Relaxed structures: P4/mmm FeNi(100) on I-42d AgInSe2(110)

6 cells of FeNi(100) on 1 of AgInSe2(110), with [012] along [1-11]; the film is strained by +0.1% and −3.8% in the plane and +2.0% along its normal. The learned potential PET-MAD placed the film on the substrate, for up to three pairs of terminations. DFT then relaxed up to 6 Å on each side of the interface, with the rest of the substrate held and the rest of the film rigid, and the same atoms of each slab alone.

The interface (11 Ag, 30 Fe, 11 In, 30 Ni and 22 Se atoms), relaxed in r2SCAN+rVV10:
104
Lattice="7.312 0 0 -2.1758 6.9808 0 0 0 50.4" pbc="T T F"
Se 2.698 6.185 7.476
Se 0.02 2.693 8.024
In 6.842 0.235 8.606
Ag 2.326 3.939 8.649
Ag 1.826 6.789 9.854
Se -0.856 6.192 10.148
Se 3.831 2.529 10.231
In -1.106 3.61 10.157
Ag 7.294 0.004 12.304
Se 0.095 2.654 12.279
In 2.56 3.462 12.301
Se 2.64 6.073 12.294
Se 3.74 2.599 14.442
In 3.656 0 14.465
Ag -1.088 3.49 14.465
Se -0.976 6.127 14.488
In 0 0 16.631
Ag 2.568 3.49 16.631
Se 2.68 6.127 16.608
Se 0.085 2.599 16.654
Ag 3.656 0 18.798
Se 3.768 2.636 18.821
In -1.088 3.49 18.798
Se -1.003 6.09 18.775
Se 0.112 2.636 20.942
Ag 0 0 20.965
In 2.568 3.49 20.965
Se 2.653 6.09 20.988
In 3.656 0 23.131
Se 3.74 2.599 23.108
Ag -1.088 3.49 23.131
Se -0.976 6.127 23.154
Ag 2.377 3.531 25.11
Se -0.024 2.524 25.334
Se 2.632 6.12 25.287
In 5.111 6.915 25.316
Se 3.488 2.628 27.344
In 5.971 3.338 27.424
Ag 3.637 0.017 27.485
Se -1.048 5.955 27.451
Se -0.508 2.445 29.789
Se 2.181 5.927 29.812
In 3.133 3.179 29.883
Ag -1.652 6.707 29.88
Fe 0.818 4.049 31.309
Fe 5.635 0.603 31.393
Fe 1.584 1.776 31.532
Fe 0.433 6.458 31.518
Fe 5.169 3.002 31.563
Fe 4.132 5.234 31.551
Ni 0.393 0.007 32.641
Ni 3.689 1.259 32.689
Ni 2.917 3.521 32.702
Ni -1.019 4.739 32.7
Ni -0.317 2.348 32.835
Ni 2.222 5.838 32.816
Fe 5.688 0.626 33.939
Fe 1.683 1.786 34.039
Fe 4.957 2.975 34.022
Fe 0.939 4.123 33.984
Fe 4.255 5.278 34.008
Fe 0.213 6.478 34.015
Ni 0.374 0.054 35.239
Ni 3.691 1.222 35.254
Ni -0.342 2.38 35.292
Ni 2.94 3.544 35.257
Ni -1.05 4.716 35.262
Ni 2.227 5.871 35.276
Fe 5.688 0.635 36.498
Fe 1.671 1.798 36.526
Fe 4.96 2.967 36.512
Fe 0.942 4.125 36.536
Fe 4.238 5.292 36.506
Fe 0.217 6.455 36.522
Ni 0.383 0.056 37.789
Ni 3.676 1.22 37.789
Ni -0.342 2.383 37.789
Ni 2.951 3.547 37.789
Ni -1.068 4.71 37.789
Ni 2.226 5.874 37.789
Fe 5.685 0.638 39.063
Fe 1.667 1.802 39.063
Fe 4.96 2.965 39.063
Fe 0.942 4.128 39.063
Fe 4.235 5.292 39.063
Fe 0.216 6.455 39.063
Ni 0.383 0.056 40.337
Ni 3.676 1.22 40.337
Ni -0.342 2.383 40.337
Ni 2.951 3.547 40.337
Ni -1.068 4.71 40.337
Ni 2.226 5.874 40.337
Fe 5.685 0.638 41.611
Fe 1.667 1.802 41.611
Fe 4.96 2.965 41.611
Fe 0.942 4.128 41.611
Fe 4.235 5.292 41.611
Fe 0.216 6.455 41.611
Ni 0.383 0.056 42.886
Ni 3.676 1.22 42.886
Ni -0.342 2.383 42.886
Ni 2.951 3.547 42.886
Ni -1.068 4.71 42.886
Ni 2.226 5.874 42.886

The strained slab of P4/mmm FeNi(100) alone (30 Fe and 30 Ni atoms), relaxed in r2SCAN+rVV10:
60
Lattice="7.312 0 0 -2.1758 6.9808 0 0 0 25.6" pbc="T T F"
Fe 5.552 0.669 7.207
Fe 1.534 1.832 7.207
Fe 4.827 2.996 7.207
Fe 0.808 4.159 7.207
Fe 4.102 5.323 7.207
Fe 0.083 6.486 7.207
Ni 0.25 0.087 8.336
Ni 3.543 1.25 8.336
Ni -0.476 2.414 8.336
Ni 2.818 3.577 8.336
Ni -1.201 4.741 8.336
Ni 2.093 5.904 8.336
Fe 5.552 0.669 9.629
Fe 1.534 1.832 9.629
Fe 4.827 2.996 9.629
Fe 0.809 4.159 9.629
Fe 4.102 5.322 9.629
Fe 0.083 6.486 9.629
Ni 0.25 0.087 10.891
Ni 3.543 1.25 10.891
Ni -0.475 2.414 10.891
Ni 2.818 3.577 10.891
Ni -1.2 4.741 10.891
Ni 2.093 5.904 10.891
Fe 5.553 0.669 12.147
Fe 1.534 1.832 12.147
Fe 4.828 2.996 12.147
Fe 0.809 4.159 12.147
Fe 4.102 5.322 12.147
Fe 0.084 6.486 12.147
Ni 0.25 0.087 13.437
Ni 3.544 1.25 13.437
Ni -0.475 2.414 13.437
Ni 2.818 3.577 13.437
Ni -1.2 4.741 13.437
Ni 2.093 5.904 13.437
Fe 5.553 0.669 14.711
Fe 1.534 1.832 14.711
Fe 4.828 2.995 14.711
Fe 0.809 4.159 14.711
Fe 4.102 5.322 14.711
Fe 0.084 6.486 14.711
Ni 0.25 0.087 15.986
Ni 3.544 1.25 15.986
Ni -0.475 2.414 15.986
Ni 2.818 3.577 15.986
Ni -1.2 4.741 15.986
Ni 2.093 5.904 15.986
Fe 5.553 0.669 17.26
Fe 1.534 1.832 17.26
Fe 4.828 2.995 17.26
Fe 0.809 4.159 17.26
Fe 4.102 5.322 17.26
Fe 0.084 6.486 17.26
Ni 0.25 0.087 18.534
Ni 3.544 1.25 18.534
Ni -0.475 2.414 18.534
Ni 2.818 3.577 18.534
Ni -1.2 4.741 18.534
Ni 2.093 5.904 18.534

The interface (11 Ag, 30 Fe, 11 In, 30 Ni and 22 Se atoms), relaxed in r2SCAN+rVV10:
104
Lattice="7.312 0 0 -2.1758 6.9808 0 0 0 50.4" pbc="T T F"
Se 2.698 6.185 7.603
Se 0.02 2.693 8.151
In 6.842 0.235 8.733
Ag 2.326 3.939 8.776
Ag 1.826 6.789 9.981
In -1.106 3.61 10.284
Se -0.856 6.192 10.275
Se 3.831 2.529 10.358
Ag 7.294 0.004 12.431
Se 0.095 2.654 12.406
In 2.56 3.462 12.428
Se 2.64 6.073 12.421
In 3.656 0 14.591
Se 3.74 2.599 14.568
Ag -1.088 3.49 14.591
Se -0.976 6.127 14.614
Se 2.68 6.127 16.735
In 0 0 16.758
Se 0.085 2.599 16.781
Ag 2.568 3.49 16.758
Ag 3.656 0 18.925
Se 3.768 2.636 18.948
In -1.088 3.49 18.925
Se -1.003 6.09 18.902
Ag 0 0 21.091
Se 0.112 2.636 21.068
In 2.568 3.49 21.091
Se 2.653 6.09 21.114
Se 3.74 2.599 23.235
In 3.656 0 23.258
Ag -1.088 3.49 23.258
Se -0.976 6.127 23.281
Ag 2.288 3.505 25.199
Se 2.605 6.088 25.427
In 5.091 6.859 25.442
Se -0.077 2.474 25.489
Se 3.493 2.598 27.431
Se -1.008 5.92 27.536
In 5.987 3.314 27.62
Ag 1.509 6.975 27.708
Ag -1.804 6.626 29.9
Se -0.535 2.431 30.042
In 3.038 2.982 29.954
Se 2.102 5.841 30.069
Ni 0.867 3.937 31.394
Ni 4.065 5.069 31.441
Ni 5.612 0.453 31.455
Ni 1.511 1.574 31.476
Ni 4.983 2.787 31.538
Ni 0.198 6.278 31.512
Fe -1.15 4.557 32.638
Fe 3.589 1.059 32.656
Fe 2.869 3.321 32.703
Fe -1.883 6.806 32.677
Fe -0.398 2.188 32.799
Fe 2.151 5.676 32.753
Ni 5.601 0.439 33.991
Ni 1.601 1.598 34.005
Ni 4.874 2.763 34.018
Ni 0.861 3.934 33.98
Ni 4.165 5.084 33.99
Ni 0.126 6.257 33.998
Fe 3.601 1.009 35.273
Fe -0.418 2.178 35.31
Fe 2.865 3.344 35.284
Fe -1.146 4.503 35.267
Fe 2.148 5.667 35.294
Fe -1.878 6.834 35.272
Ni 5.604 0.427 36.534
Ni 1.594 1.591 36.535
Ni 4.876 2.756 36.54
Ni 0.858 3.92 36.532
Ni 4.161 5.083 36.53
Ni 0.132 6.245 36.531
Fe 3.596 1.007 37.804
Fe -0.422 2.17 37.804
Fe 2.871 3.334 37.804
Fe -1.148 4.497 37.804
Fe 2.146 5.661 37.804
Fe -1.873 6.824 37.804
Ni 5.605 0.425 39.078
Ni 1.587 1.589 39.078
Ni 4.88 2.752 39.078
Ni 0.862 3.915 39.078
Ni 4.155 5.079 39.078
Ni 0.136 6.242 39.078
Fe 3.596 1.007 40.353
Fe -0.422 2.17 40.353
Fe 2.871 3.334 40.353
Fe -1.148 4.497 40.353
Fe 2.146 5.661 40.353
Fe -1.873 6.824 40.353
Ni 5.605 0.425 41.627
Ni 1.587 1.589 41.627
Ni 4.88 2.752 41.627
Ni 0.862 3.915 41.627
Ni 4.155 5.079 41.627
Ni 0.136 6.242 41.627
Fe 3.596 1.007 42.901
Fe -0.422 2.17 42.901
Fe 2.871 3.334 42.901
Fe -1.148 4.497 42.901
Fe 2.146 5.661 42.901
Fe -1.873 6.824 42.901

The strained slab of P4/mmm FeNi(100) alone (30 Fe and 30 Ni atoms), relaxed in r2SCAN+rVV10:
60
Lattice="7.312 0 0 -2.1758 6.9808 0 0 0 25.6" pbc="T T F"
Ni 5.56 0.36 7.161
Ni 1.541 1.523 7.161
Ni 4.835 2.687 7.161
Ni 0.816 3.85 7.161
Ni 4.109 5.014 7.161
Ni 0.091 6.177 7.161
Fe 3.551 0.941 8.304
Fe -0.468 2.105 8.304
Fe 2.825 3.268 8.304
Fe -1.193 4.432 8.304
Fe 2.1 5.595 8.304
Fe -1.918 6.759 8.304
Ni 5.56 0.36 9.623
Ni 1.541 1.524 9.623
Ni 4.835 2.687 9.623
Ni 0.816 3.85 9.623
Ni 4.109 5.014 9.623
Ni 0.091 6.177 9.623
Fe 3.55 0.943 10.902
Fe -0.468 2.106 10.902
Fe 2.825 3.269 10.902
Fe -1.193 4.433 10.902
Fe 2.1 5.596 10.902
Fe -1.919 6.76 10.902
Ni 5.56 0.361 12.162
Ni 1.541 1.525 12.162
Ni 4.835 2.688 12.162
Ni 0.816 3.852 12.162
Ni 4.109 5.015 12.162
Ni 0.091 6.179 12.162
Fe 3.55 0.944 13.437
Fe -0.468 2.107 13.437
Fe 2.825 3.271 13.437
Fe -1.194 4.434 13.437
Fe 2.1 5.598 13.437
Fe -1.919 6.761 13.437
Ni 5.559 0.362 14.711
Ni 1.541 1.526 14.711
Ni 4.834 2.689 14.711
Ni 0.816 3.853 14.711
Ni 4.109 5.016 14.711
Ni 0.09 6.18 14.711
Fe 3.55 0.944 15.986
Fe -0.468 2.107 15.986
Fe 2.825 3.271 15.986
Fe -1.194 4.434 15.986
Fe 2.1 5.598 15.986
Fe -1.919 6.761 15.986
Ni 5.559 0.362 17.26
Ni 1.541 1.526 17.26
Ni 4.834 2.689 17.26
Ni 0.816 3.853 17.26
Ni 4.109 5.016 17.26
Ni 0.09 6.18 17.26
Fe 3.55 0.944 18.534
Fe -0.468 2.107 18.534
Fe 2.825 3.271 18.534
Fe -1.194 4.434 18.534
Fe 2.1 5.598 18.534
Fe -1.919 6.761 18.534
